Relaxed structures from a DFT study of interstitial H near the interface of amorphous HfO2 on amorphous InGaZn4O7

They can include metastable forms and reference structures, such as a clean host or a free molecule. Learned potentials proposed many of the starting structures, and made any amorphous part.

A periodic cell (Ga11HHf40In11O157Zn44, charge +1), relaxed in r2SCAN:
264
Lattice="11 0 0 0 11 0 0 0 26.5684" pbc="T T T"
O 4.326 8.728 0.107
O 2.925 6.56 0.631
O 10.956 7.218 0.598
In 1.412 2.655 0.799
O 6.71 8.959 0.956
O 9.73 9.557 0.962
Zn 0.104 10.897 1.095
Zn 7.338 7.138 1.164
O 5.39 0.115 1.403
Zn 5.984 1.97 1.445
O 6.138 5.599 1.365
Zn 2.847 8.432 1.413
O 1.277 4.596 1.451
Zn 3.488 0.356 1.609
In 7.926 10.53 1.593
O 10.831 1.701 1.983
Zn 4.385 6.09 1.97
O 1.825 10.017 2.009
O 7.817 1.521 2.166
Zn 10.166 7.985 2.25
O 2.624 1.933 2.357
Zn 5.458 9.243 2.545
O 8.905 4.232 2.644
Ga 9.251 2.461 2.728
O 5.482 3.26 2.755
Zn 6.926 4.493 2.757
O 8.422 7.296 2.835
O 4.152 7.862 2.878
Zn 1.485 5.261 3.204
O 3.454 5.461 3.612
O 7.037 10.015 3.596
Zn 0.887 1.996 3.654
In 3.71 3.229 3.719
O 0.14 6.562 3.703
O 4.033 10.605 3.655
Ga 2.31 10.151 3.86
O 10.312 9.195 3.963
In 9.073 5.742 4.163
Zn 5.704 0.26 4.39
O 1.702 3.587 4.373
O 9.845 1.918 4.465
Zn 8.167 8.712 4.492
Ga 3.625 7.083 4.626
O 7.157 4.837 4.697
O 2.206 8.492 4.72
Zn 10.04 10.988 4.692
O 1.182 0.372 4.821
Ga 0.415 7.97 4.869
O 4.93 2.035 5.069
Zn 6.311 3.321 5.445
O 5.126 7.366 5.637
O 8.289 7.204 5.699
Zn 1.056 4.67 5.915
O 10.067 4.937 5.888
Zn 9.54 3.051 6.1
Zn 6.543 6.092 6.129
O 8.85 10.355 6.088
O 2.388 6.096 6.26
H 3.055 9.268 6.281
O 5.983 10.797 6.357
Ga 1.198 1.222 6.527
O 7.737 2.385 6.734
O 0.087 7.885 6.652
Zn 5.494 8.908 6.737
Zn 4.628 1.22 6.782
O 0.513 2.902 6.844
Ga 7.654 0.474 6.932
O 5.336 4.474 6.878
O 3.46 9.171 7.159
O 2.82 0.858 7.284
In 9.453 6.535 7.363
Zn 10.145 9.524 7.376
Zn 3.696 5.254 7.488
O 0.059 0.259 7.619
Zn 1.937 7.549 7.688
O 7.625 5.476 7.976
In 6.561 3.594 8.407
O 6.361 8.271 8.372
O 5.176 1.963 8.504
Ga 2.665 10.387 8.523
O 7.659 0.221 8.741
Zn 0.65 3.816 8.653
O 10.733 5.53 8.719
O 9.377 8.356 8.772
O 2.61 4.091 8.866
O 3.472 6.829 8.896
O 1.408 9.073 8.864
Zn 3.312 2.326 9.256
Ga 0.23 0.888 9.363
Zn 4.636 8.3 9.461
In 6.748 6.404 9.628
O 4.192 10.199 9.648
Zn 5.734 0.513 9.651
O 2.041 0.777 9.79
O 10.675 2.559 9.768
In 7.69 9.307 9.825
O 5.354 4.836 10.035
In 10.916 8.919 10.345
Zn 8.291 1.304 10.417
O 7.373 3.066 10.389
O 10.097 10.878 10.362
In 3.303 5.444 10.474
Ga 10.317 5.859 10.458
O 8.461 6.08 10.87
O 6.065 7.954 10.871
O 4.088 2.052 11.065
O 0.546 7.078 11.069
O 6.914 10.958 11.11
Zn 5.599 3.307 11.383
O 8.953 8.858 11.519
Zn 8.437 4.213 11.616
In 3.334 10.953 11.559
Zn 10.796 2.571 11.737
O 10.437 4.495 11.71
O 1.587 9.769 11.919
O 2.29 4.551 12.084
O 3.726 6.855 12.112
Zn 2.075 7.922 12.155
O 9.094 1.577 12.296
Zn 9.428 10.617 12.268
Zn 2.754 2.631 12.421
Zn 8.319 7.349 12.533
Ga 5.175 7.926 12.592
O 4.731 9.72 12.602
O 1.023 1.784 12.976
Zn 6.398 10.759 12.968
Zn 0.555 5.42 13.07
O 5.144 3.989 13.17
O 6.574 7.018 13.419
O 3.719 0.92 13.482
O 8.178 4.077 13.541
Zn 3.481 5.1 13.623
Zn 1.05 10.842 13.703
O 6.545 1.599 13.794
O 9.575 6.625 13.849
O 1.401 7.089 13.763
Ga 8.281 2.246 13.871
O 10.22 9.947 13.903
Zn 6.485 5.077 13.952
Zn 10.752 8.088 14.333
O 7.183 9.583 14.32
O 2.954 3.189 14.404
O 10.934 4.231 14.627
Zn 4.094 10.244 14.615
Hf 4.811 2.225 14.692
O 4.542 8.188 14.723
O 2.193 9.711 14.875
Hf 1.14 2.663 14.995
O 9.324 1.501 15.194
Hf 9.269 5.219 15.301
O 3.108 5.737 15.45
Hf 2.594 7.697 15.394
Hf 8.777 10.285 15.421
Hf 6.537 7.833 15.535
O 0.981 0.834 15.633
O 7.254 5.869 15.597
O 4.776 0.674 16.034
O 5.095 3.754 16.06
O 0.662 7.905 16.145
O 8.499 8.304 16.12
O 8.176 3.728 16.207
O 7.563 0.427 16.591
O 10.273 9.953 16.702
O 1.842 3.286 16.823
Hf 1.331 10.233 16.878
O 5.386 6.555 17.02
O 5.9 9.085 17.04
Hf 3.376 4.632 17.139
O 9.783 5.97 17.074
Hf 8.74 2.062 17.222
O 2.932 8.752 17.157
Hf 6.596 4.705 17.357
Hf 10.156 7.946 17.498
Hf 5.845 0.054 17.679
O 1.938 0.651 18.121
O 10.249 3.48 18.06
Hf 4.479 7.921 18.181
O 10.142 1.001 18.322
O 7.253 2.857 18.335
O 2.963 6.228 18.357
Hf 0.907 2.269 18.518
O 4.89 4.283 18.509
O 7.687 5.837 18.741
O 0.476 9.238 18.665
O 8.791 8.633 18.925
O 4.7 9.887 18.986
O 7.449 0.259 19.062
O 5.108 1.503 19.239
O 2.299 3.8 19.229
Hf 9.58 5.089 19.157
O 0.171 6.64 19.195
Hf 9.309 10.593 19.579
O 5.584 7.372 19.843
Hf 4.183 3.256 20.094
Hf 1.794 5.666 20.078
Hf 7.641 7.603 20.226
Hf 7.187 1.995 20.327
O 8.63 3.626 20.389
O 0.595 2.002 20.525
Hf 1.117 8.881 20.472
Hf 4.383 10.997 20.587
O 2.679 7.541 20.698
O 2.415 10.378 20.681
O 10.91 4.649 20.785
O 8.954 1.121 20.871
O 8.951 6.36 20.945
O 10.829 10.372 21.044
O 5.886 3.436 21.135
O 3.347 1.717 21.176
O 3.512 4.959 21.262
O 8.319 9.481 21.275
O 6.159 0.533 21.504
Hf 9.974 2.749 21.573
Hf 4.673 7.336 21.696
O 4.779 9.402 21.836
Hf 1.603 0.84 21.893
O 6.734 7.87 22.13
O 10.935 7.936 22.056
O 1.36 5.883 22.376
Hf 10.175 5.892 22.468
Hf 6.69 9.923 22.603
O 7.845 2.561 22.702
O 5.662 5.87 22.758
O 1.644 3.077 22.884
Hf 9.931 9.884 22.878
O 10.845 1.121 23.039
Hf 6.481 4.057 23.008
O 1.427 9.717 23.002
O 10.263 3.934 23.249
Hf 2.832 4.552 23.164
O 3.56 7.473 23.398
O 8.246 5.489 23.479
Hf 1.514 7.676 23.475
O 8.274 10.911 23.491
O 4.554 3.468 23.663
O 2.59 0.858 23.753
O 8.823 8.304 23.811
Hf 7.104 7.088 24.136
O 5.648 0.711 24.436
Hf 0.387 2.548 24.522
O 10.937 6.776 24.544
O 6.08 8.931 24.458
Hf 7.742 1.482 24.627
O 2.434 5.756 24.811
O 10.704 9.781 24.825
Hf 4.038 1.923 24.955
O 7.096 3.566 25.011
Zn 9.039 4.2 24.954
Hf 1.767 10.473 24.957
O 9.478 2.153 25.195
O 5.587 6.202 25.337
O 2.074 8.491 25.317
O 2.274 3.003 25.468
Hf 3.898 7.233 25.455
Hf 9.818 8.171 25.697
O 10.902 4.199 25.781
O 3.52 0.145 26.05
O 8.183 7.029 25.953
Hf 5.602 10.226 26.042
O 0.816 0.906 26.101
O 7.438 0.228 26.204
Zn 5.869 4.475 26.3
Hf 1.05 5.753 26.377
O 4.962 2.757 26.524

A periodic cell (Ga11HHf40In11O157Zn44, net moment 1 μB), relaxed in r2SCAN:
264
Lattice="11 0 0 0 11 0 0 0 26.5684" pbc="T T T"
O 4.326 8.725 0.093
O 2.926 6.553 0.622
O 10.95 7.212 0.581
In 1.427 2.647 0.8
O 6.707 8.961 0.948
O 9.734 9.554 0.939
Zn 0.113 10.893 1.1
Zn 7.342 7.141 1.162
O 6.143 5.603 1.349
O 5.396 0.122 1.383
Zn 5.984 1.974 1.443
O 1.273 4.592 1.438
Zn 2.861 8.424 1.424
Zn 3.499 0.351 1.619
In 7.933 10.529 1.588
O 10.836 1.702 1.966
Zn 4.391 6.079 1.976
O 1.833 10.015 1.995
O 7.824 1.528 2.136
Zn 10.171 7.984 2.245
O 2.633 1.93 2.353
O 8.905 4.238 2.621
Zn 5.468 9.23 2.558
Ga 9.253 2.467 2.713
O 5.468 3.277 2.726
Zn 6.926 4.491 2.749
O 8.422 7.3 2.821
O 4.158 7.852 2.874
Zn 1.482 5.259 3.196
O 3.452 5.454 3.602
O 7.041 10.019 3.585
O 4.042 10.6 3.636
Zn 0.881 1.996 3.652
In 3.713 3.229 3.73
O 0.141 6.573 3.679
O 10.314 9.199 3.946
Ga 2.314 10.152 3.854
In 9.075 5.743 4.153
Zn 5.71 0.264 4.387
O 9.844 1.923 4.448
O 1.693 3.592 4.358
Zn 8.176 8.722 4.496
Ga 3.615 7.064 4.641
O 7.16 4.839 4.682
O 2.21 8.493 4.709
Zn 10.041 10.992 4.678
O 1.184 0.371 4.81
Ga 0.417 7.975 4.856
O 4.945 2.035 5.058
Zn 6.33 3.32 5.452
O 5.138 7.367 5.618
O 8.297 7.205 5.688
Zn 1.067 4.673 5.906
O 10.078 4.942 5.877
Zn 9.552 3.053 6.095
Zn 6.55 6.092 6.123
O 8.854 10.346 6.073
O 2.411 6.103 6.234
H 3.065 9.275 6.276
O 5.987 10.796 6.352
Ga 1.206 1.221 6.519
O 0.1 7.885 6.644
O 7.749 2.382 6.727
Zn 5.505 8.904 6.721
Zn 4.636 1.229 6.778
O 0.521 2.904 6.838
Ga 7.662 0.472 6.919
O 5.346 4.473 6.875
O 3.464 9.16 7.155
O 2.828 0.844 7.269
In 9.463 6.534 7.354
Zn 10.153 9.524 7.363
Zn 3.701 5.248 7.483
O 0.062 0.26 7.614
Zn 1.946 7.553 7.677
O 7.64 5.474 7.966
In 6.58 3.587 8.401
O 6.369 8.269 8.362
O 5.177 1.963 8.506
Ga 2.674 10.387 8.517
Zn 0.654 3.819 8.643
O 7.669 0.22 8.732
O 10.747 5.538 8.72
O 9.389 8.361 8.768
O 2.614 4.093 8.863
O 3.471 6.828 8.89
O 1.42 9.072 8.868
Zn 3.319 2.329 9.254
Ga 0.238 0.893 9.356
Zn 4.642 8.299 9.437
Zn 5.749 0.499 9.628
In 6.75 6.398 9.614
O 4.2 10.198 9.647
O 2.049 0.78 9.784
O 10.68 2.563 9.767
In 7.697 9.304 9.813
O 5.355 4.838 10.045
In 10.917 8.92 10.334
Zn 8.299 1.308 10.406
O 7.379 3.067 10.399
O 10.108 10.885 10.365
In 3.305 5.445 10.469
Ga 10.322 5.862 10.456
O 8.464 6.086 10.871
O 6.067 7.956 10.86
O 4.079 2.062 11.076
O 0.544 7.083 11.084
O 6.923 10.961 11.106
Zn 5.6 3.308 11.377
O 8.956 8.863 11.518
Zn 8.439 4.218 11.613
In 3.345 10.962 11.552
Zn 10.796 2.574 11.73
O 10.437 4.5 11.715
O 1.599 9.78 11.932
O 2.284 4.565 12.093
O 3.729 6.851 12.13
Zn 2.08 7.927 12.149
O 9.099 1.581 12.299
Zn 9.428 10.621 12.26
Zn 2.746 2.644 12.418
Zn 8.319 7.351 12.522
Ga 5.183 7.931 12.563
O 4.735 9.722 12.61
O 1.02 1.794 12.984
Zn 6.405 10.764 12.958
Zn 0.57 5.428 13.06
O 5.149 3.989 13.179
O 6.57 7.031 13.421
O 3.721 0.922 13.493
O 8.185 4.087 13.548
Zn 3.492 5.115 13.616
Zn 1.057 10.848 13.693
O 6.549 1.601 13.799
O 1.4 7.106 13.767
Ga 8.282 2.252 13.864
Zn 6.489 5.088 13.943
O 9.566 6.639 13.856
O 10.22 9.96 13.905
Zn 10.75 8.1 14.323
O 7.177 9.592 14.327
O 2.956 3.198 14.405
O 10.941 4.246 14.633
Zn 4.098 10.249 14.615
Hf 4.812 2.231 14.688
O 4.537 8.204 14.75
O 2.191 9.728 14.889
Hf 1.141 2.672 14.991
O 9.32 1.514 15.197
Hf 9.269 5.227 15.295
Hf 2.592 7.708 15.394
Hf 8.774 10.296 15.415
O 3.108 5.749 15.45
Hf 6.533 7.842 15.53
O 0.973 0.85 15.644
O 7.252 5.878 15.596
O 4.78 0.686 16.041
O 5.094 3.76 16.064
O 0.657 7.922 16.145
O 8.496 8.315 16.119
O 8.176 3.74 16.215
O 7.564 0.435 16.592
O 10.263 9.966 16.703
O 1.846 3.295 16.823
Hf 1.324 10.242 16.876
O 5.384 6.557 17.023
O 5.902 9.089 17.045
Hf 3.38 4.639 17.133
O 9.782 5.979 17.073
Hf 8.741 2.07 17.22
O 2.921 8.755 17.168
Hf 6.595 4.712 17.354
Hf 10.147 7.956 17.49
Hf 5.846 0.06 17.678
O 1.94 0.654 18.123
O 10.251 3.488 18.057
Hf 4.477 7.927 18.177
O 10.143 1.01 18.32
O 7.251 2.859 18.335
O 2.964 6.23 18.358
Hf 0.91 2.274 18.51
O 4.891 4.289 18.511
O 7.687 5.843 18.742
O 0.456 9.252 18.667
O 8.784 8.636 18.921
O 4.7 9.89 18.986
O 7.452 0.262 19.062
O 5.108 1.505 19.237
O 2.299 3.801 19.23
Hf 9.582 5.096 19.154
O 0.174 6.65 19.196
Hf 9.314 10.595 19.572
O 5.582 7.376 19.838
Hf 4.183 3.258 20.091
Hf 1.794 5.667 20.076
Hf 7.639 7.605 20.221
Hf 7.19 1.997 20.327
O 8.632 3.63 20.384
O 0.597 2.004 20.517
Hf 1.114 8.879 20.466
Hf 4.381 -0.001 20.585
O 2.679 7.545 20.695
O 2.414 10.377 20.671
O 10.912 4.651 20.776
O 8.958 1.123 20.865
O 8.953 6.364 20.943
O 10.832 10.376 21.041
O 5.886 3.438 21.13
O 3.345 1.718 21.172
O 3.512 4.961 21.259
O 8.321 9.484 21.269
O 6.159 0.535 21.5
Hf 9.979 2.753 21.565
Hf 4.671 7.338 21.691
O 4.776 9.405 21.835
Hf 1.6 0.838 21.886
O 10.936 7.94 22.045
O 6.732 7.875 22.122
O 1.359 5.883 22.367
Hf 10.174 5.894 22.469
Hf 6.691 9.925 22.601
O 7.841 2.561 22.691
O 5.667 5.87 22.741
O 1.639 3.078 22.878
Hf 9.93 9.886 22.871
O 10.844 1.122 23.03
Hf 6.481 4.058 23.005
O 1.435 9.715 22.992
O 10.26 3.935 23.239
Hf 2.829 4.551 23.16
O 3.561 7.465 23.392
O 8.245 5.49 23.474
Hf 1.514 7.677 23.467
O 8.276 10.916 23.48
O 2.589 0.858 23.741
O 4.553 3.468 23.653
O 8.82 8.307 23.8
Hf 7.102 7.091 24.13
O 5.651 0.709 24.423
O 6.085 8.933 24.448
Hf 0.387 2.543 24.521
O 10.931 6.775 24.525
Hf 7.739 1.48 24.625
O 2.428 5.751 24.802
O 10.709 9.777 24.809
Hf 4.04 1.919 24.947
Zn 9.039 4.199 24.948
O 7.098 3.566 25.003
Hf 1.773 10.471 24.951
O 9.477 2.152 25.186
O 5.585 6.198 25.319
O 2.072 8.486 25.306
O 2.276 3.001 25.461
Hf 3.893 7.226 25.454
Hf 9.816 8.174 25.691
O 10.9 4.2 25.763
O 8.179 7.034 25.942
O 3.522 0.141 26.034
Hf 5.603 10.223 26.041
O 0.815 0.903 26.083
O 7.447 0.216 26.188
Zn 5.873 4.475 26.299
Hf 1.05 5.748 26.373
O 4.966 2.756 26.505

A periodic cell (Ga11HHf40In11O157Zn44, charge -1), relaxed in r2SCAN:
264
Lattice="11 0 0 0 11 0 0 0 26.5684" pbc="T T T"
O 4.408 8.612 0.093
O 2.962 6.467 0.647
O 10.941 7.104 0.557
In 1.488 2.505 0.87
O 6.818 8.983 0.855
O 9.728 9.493 0.882
Zn 7.346 7.097 1.108
Zn 0.158 10.789 1.08
O 6.2 5.518 1.274
Zn 2.899 8.373 1.438
O 1.895 9.975 1.385
Zn 5.829 1.779 1.471
O 1.313 4.479 1.482
In 8.011 10.528 1.583
O 5.119 10.957 1.56
Zn 4.427 5.907 1.906
O 10.841 1.586 2.016
Zn 10.184 7.902 2.229
Zn 3.278 0.015 2.318
O 7.763 1.464 2.264
Zn 5.62 9.142 2.442
O 2.613 1.858 2.51
O 5.308 3.28 2.547
O 8.867 4.124 2.647
Zn 6.898 4.32 2.675
O 4.382 7.767 2.727
Ga 9.266 2.36 2.767
O 8.394 7.253 2.77
Zn 1.454 5.227 3.233
O 3.459 5.445 3.594
O 0.06 6.496 3.645
O 7.036 9.964 3.578
Zn 0.94 1.924 3.732
In 3.691 3.232 3.782
O 10.24 9.122 3.912
In 8.992 5.708 4.109
O 3.822 10.495 4.162
O 2.23 8.22 4.326
Zn 5.65 0.119 4.402
Ga 3.744 7.147 4.396
O 9.889 1.851 4.492
O 1.677 3.606 4.455
Zn 8.227 8.713 4.486
O 7.027 4.831 4.595
Zn 10.233 10.901 4.726
Ga 0.429 7.921 4.862
O 4.981 2.026 5.022
O 1.242 0.457 5.056
Ga 2.491 9.876 5.309
Zn 6.337 3.309 5.469
O 8.129 7.177 5.666
O 5.005 7.371 5.69
O 9.899 4.865 5.835
Zn 0.908 4.74 5.945
Zn 6.439 6.094 6.039
Zn 9.515 2.993 6.085
O 8.919 10.375 6.085
H 10.715 7.153 6.196
O 0.905 9.108 6.269
O 6.024 10.824 6.379
O 2.17 6.095 6.49
Ga 1.169 1.387 6.661
O 7.718 2.392 6.736
Zn 5.388 8.958 6.745
Zn 4.65 1.242 6.76
Ga 7.704 0.475 6.908
O 0.429 3.025 6.941
O 5.288 4.486 6.868
O 3.434 9.48 6.968
In 9.338 6.497 7.308
Zn 10.335 9.64 7.32
O 2.837 1.123 7.426
Zn 3.639 5.295 7.451
Zn 2.117 7.777 7.545
O 0.067 0.415 7.772
O 7.558 5.498 8
In 6.539 3.634 8.41
O 6.398 8.341 8.362
O 5.218 1.989 8.504
Ga 2.715 10.477 8.495
O 9.519 8.42 8.639
O 7.725 0.268 8.733
Zn 0.628 3.904 8.72
O 10.586 5.537 8.739
O 2.59 4.139 8.93
O 3.596 6.902 8.874
O 1.573 9.085 8.95
Zn 3.33 2.364 9.23
Ga 0.266 0.967 9.501
Zn 4.666 8.405 9.467
Zn 5.803 0.539 9.627
In 6.681 6.45 9.629
O 4.24 10.289 9.641
In 7.783 9.339 9.735
O 2.067 0.795 9.877
O 10.672 2.628 9.867
O 5.339 4.861 10.061
In 10.982 8.945 10.296
Zn 8.318 1.362 10.411
O 7.372 3.102 10.404
In 3.294 5.519 10.448
O 10.125 10.884 10.407
Ga 10.263 5.92 10.473
O 8.405 6.122 10.881
O 6.059 8.003 10.88
O 4.086 2.108 11.072
O 0.546 7.099 11.069
O 6.974 10.968 11.096
Zn 5.591 3.342 11.385
O 8.97 8.834 11.45
In 3.337 -0.001 11.549
Zn 8.401 4.264 11.63
Zn 10.759 2.656 11.816
O 10.396 4.577 11.755
O 1.595 9.803 11.957
O 2.28 4.611 12.086
O 3.714 6.888 12.127
Zn 2.069 7.959 12.173
Zn 9.391 10.61 12.233
O 9.086 1.601 12.311
Zn 2.739 2.688 12.395
Zn 8.291 7.385 12.531
Ga 5.17 7.958 12.579
O 4.723 9.752 12.604
Zn 6.397 10.783 12.93
O 1.022 1.835 12.984
Zn 0.575 5.463 13.066
O 5.146 4.017 13.181
O 6.545 7.034 13.432
O 3.702 0.943 13.485
O 8.173 4.108 13.565
Zn 3.491 5.145 13.606
Zn 1.041 10.869 13.692
O 6.535 1.616 13.782
O 1.384 7.134 13.783
Ga 8.266 2.275 13.869
O 9.531 6.68 13.888
O 10.195 9.976 13.87
Zn 6.48 5.095 13.986
Zn 10.738 8.13 14.333
O 7.17 9.591 14.282
O 2.951 3.223 14.397
O 10.935 4.281 14.639
Zn 4.08 10.27 14.612
Hf 4.8 2.245 14.679
O 4.515 8.221 14.74
O 2.18 9.736 14.898
Hf 1.138 2.703 14.988
O 9.312 1.533 15.192
Hf 9.277 5.262 15.337
O 3.109 5.767 15.436
Hf 2.575 7.724 15.428
Hf 8.741 10.332 15.374
Hf 6.506 7.85 15.536
O 0.976 0.868 15.609
O 7.26 5.898 15.62
O 4.762 0.701 16.031
O 5.102 3.773 16.045
O 8.462 8.354 16.125
O 8.197 3.761 16.235
O 0.641 7.941 16.162
O 7.527 0.468 16.542
O 10.251 10 16.62
O 1.838 3.318 16.815
Hf 1.308 10.285 16.87
O 5.375 6.573 17.021
O 5.87 9.109 17.018
Hf 3.39 4.64 17.117
O 9.812 6.028 17.119
Hf 8.727 2.068 17.232
O 2.893 8.778 17.201
Hf 6.601 4.718 17.381
Hf 10.095 8.033 17.471
Hf 5.841 0.077 17.672
O 1.948 0.699 18.091
O 10.25 3.515 18.066
Hf 4.464 7.927 18.197
O 10.157 1.03 18.295
O 7.239 2.868 18.337
O 2.968 6.228 18.314
Hf 0.906 2.305 18.52
O 4.883 4.274 18.506
O 7.683 5.815 18.743
O 0.325 9.393 18.654
O 8.743 8.668 18.918
O 7.498 0.299 19.005
O 4.723 9.882 18.976
O 5.077 1.492 19.208
O 2.31 3.798 19.225
Hf 9.567 5.112 19.185
O 0.272 6.835 19.309
Hf 9.359 10.604 19.576
O 5.63 7.419 19.832
Hf 4.18 3.228 20.09
Hf 1.835 5.67 20.087
Hf 7.208 1.992 20.326
Hf 7.657 7.688 20.299
O 8.65 3.641 20.38
Hf 1.066 8.773 20.382
O 0.631 1.992 20.522
O 2.751 7.57 20.607
O 2.388 10.31 20.581
Hf 4.348 10.972 20.565
O 10.947 4.668 20.735
O 8.986 1.125 20.845
O 8.98 6.404 20.936
O 5.891 3.418 21.106
O 10.876 10.344 21.063
O 3.33 1.668 21.202
O 3.563 4.996 21.192
O 8.348 9.517 21.285
O 6.16 0.518 21.424
Hf 10.014 2.744 21.574
Hf 4.684 7.378 21.67
Hf 1.576 0.714 21.863
O 4.706 9.443 21.895
O 10.952 7.986 22.061
O 6.706 7.984 22.157
O 1.399 5.94 22.311
Hf 10.211 5.898 22.479
O 5.739 5.881 22.625
O 7.847 2.536 22.653
Hf 6.598 10.04 22.714
Hf 9.89 9.866 22.865
O 10.829 1.155 22.951
O 1.726 3.244 22.961
Hf 6.538 4.071 22.969
O 1.625 9.724 23.032
Hf 2.943 4.673 23.142
O 10.295 3.947 23.204
O 8.268 5.489 23.432
O 3.56 7.284 23.361
Hf 1.528 7.709 23.473
O 4.62 3.484 23.629
O 8.285 10.893 23.553
O 2.338 0.99 23.81
O 8.833 8.271 23.787
Hf 7.108 7.079 24.097
O 5.73 0.595 24.212
Hf 0.538 2.457 24.506
O 10.943 6.722 24.472
O 6.067 8.9 24.493
Hf 7.748 1.505 24.657
O 10.771 9.674 24.756
Hf 4.058 1.882 24.85
Zn 9.141 4.142 24.903
O 2.442 5.67 24.853
O 7.187 3.576 24.959
O 9.539 2.095 25.105
Hf 1.842 10.422 25.053
O 5.594 6.102 25.232
O 2.132 8.392 25.297
Hf 3.907 7.148 25.465
O 2.402 2.911 25.599
O 3.678 0.024 25.748
O 10.983 4.106 25.74
Hf 9.842 8.099 25.667
O 8.185 6.985 25.902
O 0.809 0.889 26.061
Hf 5.567 10.185 26.055
O 7.286 0.385 26.305
Zn 5.922 4.378 26.253
O 5.125 2.576 26.366
Hf 1.091 5.636 26.42
